Relaxed surfaces of Ti4C3Hg2In (R3m)

Miller indices refer to the conventional cell with roughly a = 3.1 Å, c = 51.6 Å. A slab's termination, or an adsorbate's site, needn't be the most stable one. Unless it was free, the lattice is the bulk crystal's, which may come from another functional.

A (10-17) slab (15 C, 10 Hg, 5 In and 20 Ti atoms), relaxed in r2SCAN with the first 19 atoms held:
50
Lattice="3.1343 0 0 -1.5671 18.3386 0 0 0 27.6083" pbc="T T F"
Ti 1.567 4.748 11.681
C 0 6.339 12.06
In 0 15.772 12.445
Ti 0 0.001 12.464
Ti 1.567 7.59 12.563
Hg 0 10.066 12.616
C 1.567 1.263 12.963
Ti 0 2.846 13.345
Hg 0 13.121 13.42
C 1.567 4.268 13.786
Ti 0 5.685 14.228
C 1.567 7.276 14.607
Ti 1.567 0.938 15.011
In 1.567 16.709 14.992
Ti 0 8.528 15.111
Hg 1.567 11.003 15.164
C 0 2.201 15.511
Ti 1.567 3.783 15.892
Hg 1.567 14.059 15.967
In 0 14.141 7.007
Ti 1.567 16.646 7.491
C 0 17.869 7.844
Hg 0 11.417 8.011
Ti 0 1.05 8.457
C 1.567 2.467 8.724
Ti 0 3.834 9.263
C 1.567 5.406 9.538
Hg 1.567 9.108 9.749
In 1.567 14.788 9.769
Ti 0 17.397 9.927
Ti 0 6.63 9.994
C 0 0.369 10.438
Hg 1.567 12.118 10.788
Ti 1.567 1.895 10.858
C 0 3.347 11.266
C 0 5.188 16.308
Ti 1.567 6.639 16.715
C 0 8.166 17.13
Ti 0 1.9 17.573
Ti 1.567 9.46 17.641
In 0 17.651 17.727
Hg 0 12.005 17.755
C 1.567 3.13 18.032
Ti 0 4.701 18.311
C 1.567 6.07 18.855
Hg 0 15.034 18.969
Ti 0 7.487 19.115
C 1.567 9.026 19.733
Ti 0 10.248 20.034
Hg 1.567 12.665 20.555

A (1 0 -1 10) slab (15 C, 10 Hg, 5 In and 20 Ti atoms), relaxed in r2SCAN with the first 18 atoms held:
50
Lattice="3.1343 0 0 0 19.4437 0 0 0 25.9418" pbc="T T F"
C 0 8.758 10.924
Hg 0 12.525 10.988
Ti 1.567 10.064 11.259
Hg 0 15.66 11.384
Ti 0 2.527 12.155
C 1.567 3.844 12.485
In 1.567 19.423 12.472
Ti 0 5.463 12.656
C 1.567 6.93 12.907
Ti 0 8.394 13.16
C 1.567 10.021 13.326
Hg 1.567 13.788 13.39
Ti 0 11.327 13.662
Hg 1.567 16.923 13.787
Ti 1.567 3.79 14.558
In 0 1.242 14.875
C 0 5.107 14.888
Ti 1.567 6.726 15.058
In 1.567 17.037 7.336
Ti 0 0.181 7.469
C 1.567 1.443 7.649
Ti 0 3.042 8.05
C 1.567 4.484 8.129
Hg 1.567 14.246 8.196
Ti 0 5.915 8.487
Hg 1.567 11.294 8.463
C 1.567 7.51 8.55
Ti 0 8.783 8.84
Ti 1.567 1.267 9.775
In 0 18.104 9.957
C 0 2.635 10.101
Ti 1.567 4.202 10.319
C 0 5.697 10.534
Ti 1.567 7.148 10.778
C 0 8.177 15.288
Ti 1.567 9.67 15.503
C 0 11.245 15.713
Hg 0 15.136 15.929
Ti 1.567 12.597 16.054
Hg 0 18.121 16.189
Ti 0 5.08 16.974
C 1.567 6.363 17.265
Ti 0 7.956 17.336
In 1.567 2.544 17.451
C 1.567 9.389 17.694
Ti 0 10.831 17.773
C 1.567 12.432 18.192
Ti 0 13.683 18.342
Hg 1.567 19.262 18.654
Hg 1.567 16.164 18.85

A (0001) slab (3 C, 2 Hg, 1 In and 4 Ti atoms), relaxed in r2SCAN with the first 5 atoms held:
10
Lattice="3.1343 0 0 -1.5671 2.7144 0 0 0 29.086" pbc="T T F"
Ti 0 0 12.119
C 0 1.81 13.301
Ti 1.567 0.905 14.479
C 0 0 15.841
Ti 0 1.81 16.841
In 0 0 7.309
Ti 0 1.81 9.75
C 1.567 0.905 10.771
Hg 1.567 0.905 19.184
Hg 0 1.81 21.976

A (1 0 -1 10) slab (30 C, 20 Hg, 10 In and 40 Ti atoms), relaxed in r2SCAN with the first 34 atoms held:
100
Lattice="3.1343 0 0 0 38.8873 0 0 0 26.7128" pbc="T T F"
C 0 3.141 11.275
C 0 22.585 11.275
Ti 1.567 4.604 11.528
Ti 1.567 24.048 11.528
C 0 6.231 11.695
C 0 25.675 11.695
Hg 0 9.999 11.759
Hg 0 29.443 11.759
Ti 1.567 7.538 12.03
Ti 1.567 26.981 12.03
Hg 0 13.133 12.155
Hg 0 32.577 12.155
Ti 0 0.001 12.926
Ti 0 19.444 12.926
In 1.567 16.896 13.243
In 1.567 36.34 13.243
C 1.567 1.318 13.256
C 1.567 20.761 13.256
Ti 0 2.937 13.427
Ti 0 22.381 13.427
C 1.567 4.404 13.678
C 1.567 23.848 13.678
Ti 0 5.868 13.931
Ti 0 25.311 13.931
C 1.567 7.494 14.097
C 1.567 26.938 14.097
Hg 1.567 11.262 14.161
Hg 1.567 30.706 14.161
Ti 0 8.801 14.433
Ti 0 28.245 14.433
Hg 1.567 14.397 14.558
Hg 1.567 33.84 14.558
Ti 1.567 1.264 15.329
Ti 1.567 20.707 15.329
Hg 0 10.414 7.041
In 1.567 14.528 8.091
In 1.567 33.934 8.124
Ti 0 17.093 8.228
Ti 0 36.521 8.237
C 1.567 18.349 8.412
C 1.567 37.782 8.414
Ti 0 0.49 8.813
Ti 0 19.945 8.813
C 1.567 1.931 8.883
C 1.567 21.387 8.884
Hg 1.567 31.155 8.999
Ti 0 3.358 9.236
Hg 1.567 8.65 9.191
Ti 0 22.818 9.237
Hg 1.567 28.2 9.236
C 1.567 4.956 9.309
C 1.567 24.419 9.312
Hg 1.567 11.981 9.459
Ti 0 6.22 9.605
Ti 0 25.691 9.609
Ti 1.567 18.176 10.544
Ti 1.567 37.613 10.543
In 0 15.587 10.731
In 0 35.022 10.738
C 0 0.091 10.872
C 0 19.539 10.869
Ti 1.567 1.66 11.081
Ti 1.567 21.107 11.079
C 0 2.562 15.654
C 0 22.011 15.65
Ti 1.567 4.18 15.803
In 0 18.166 15.804
Ti 1.567 23.626 15.804
In 0 37.685 15.864
C 0 5.637 16.048
C 0 25.084 16.049
Ti 1.567 7.131 16.265
Ti 1.567 26.578 16.268
C 0 8.703 16.481
C 0 28.155 16.482
Hg 0 12.589 16.584
Hg 0 32.052 16.695
Ti 1.567 10.054 16.818
Ti 1.567 29.506 16.823
Hg 0 35.036 16.961
Hg 0 15.781 17.522
Ti 0 2.549 17.746
Ti 0 21.988 17.74
C 1.567 3.833 18.027
C 1.567 23.274 18.024
Ti 0 5.417 18.094
Ti 0 24.863 18.095
In 1.567 19.494 18.197
In 1.567 0.078 18.366
C 1.567 6.85 18.459
Ti 0 8.286 18.536
C 1.567 26.295 18.457
Ti 0 27.737 18.54
C 1.567 9.896 18.951
C 1.567 29.342 18.959
Ti 0 11.143 19.087
Ti 0 30.594 19.106
Hg 1.567 13.616 19.298
Hg 1.567 36.191 19.44
Hg 1.567 33.083 19.607

A (10-14) slab (12 C, 8 Hg, 4 In and 16 Ti atoms), relaxed in r2SCAN with the first 18 atoms held:
40
Lattice="3.1343 0 0 0 17.5867 0 0 0 27.3246" pbc="T T F"
Ti 1.567 7.496 11.595
Ti 0 2.688 11.681
Hg 0 9.938 12.006
C 1.567 4.031 12.323
In 0 15.608 12.663
Ti 0 5.37 12.966
Ti 1.567 0.559 13.053
Hg 0 12.845 13.244
C 1.567 6.889 13.571
C 0 1.736 13.731
Ti 1.567 3.247 14.337
Ti 0 8.054 14.251
Hg 1.567 10.496 14.662
C 0 4.59 14.98
In 1.567 16.167 15.319
Ti 1.567 5.929 15.623
Ti 0 1.118 15.71
Hg 1.567 13.403 15.9
In 0 15.016 6.849
Hg 0 12.202 7.593
Ti 1.567 17.265 7.857
C 0 0.829 8.397
Ti 1.567 2.217 9.218
C 0 3.579 9.69
In 1.567 15.033 9.789
Ti 0 0.018 10.372
Ti 1.567 4.851 10.431
Hg 1.567 12.175 10.402
C 0 6.357 10.946
C 1.567 1.228 11.085
C 0 7.391 16.212
C 1.567 2.265 16.359
Ti 0 3.77 16.875
Ti 1.567 8.592 16.905
Hg 0 11.1 17.461
C 1.567 5.051 17.628
Ti 0 6.411 18.086
C 1.567 7.845 18.903
Ti 0 9.003 19.365
Hg 1.567 11.036 20.609

A (10-11) slab (12 C, 8 Hg, 4 In and 16 Ti atoms), relaxed in r2SCAN with the first 22 atoms held:
40
Lattice="3.1343 0 0 -1.5671 17.234 0 0 0 29.4408" pbc="T T F"
C 0 1.202 11.688
C 1.567 6.318 12.325
Ti 1.567 2.601 12.521
In 0 15.073 12.771
Hg 0 12.252 12.919
Ti 0 7.364 13.176
C 0 3.829 13.362
Ti 0 0.286 13.549
Hg 1.567 9.714 13.959
Ti 1.567 5.052 14.204
C 1.567 1.344 14.399
C 0 6.46 15.036
Ti 0 2.743 15.231
In 1.567 15.215 15.482
Hg 1.567 12.395 15.63
Ti 1.567 7.507 15.887
C 1.567 3.971 16.073
Ti 1.567 0.428 16.259
Hg 0 9.856 16.67
Ti 0 5.195 16.915
C 0 1.487 17.11
C 1.567 6.603 17.747
In 0 15.311 7.016
Hg 0 12.371 7.261
Ti 0 0.248 8.232
C 1.567 1.281 8.97
In 1.567 15.02 9.829
Ti 0 2.507 10.015
Hg 1.567 12.068 10.093
C 1.567 3.771 10.69
Ti 1.567 0.149 10.795
Ti 0 4.928 11.614
Ti 1.567 2.874 17.823
Ti 0 7.665 18.61
C 0 4.041 18.758
Ti 1.567 5.302 19.425
Hg 1.567 9.938 19.532
C 0 6.57 20.46
Ti 1.567 7.614 21.137
Hg 0 9.112 22.975
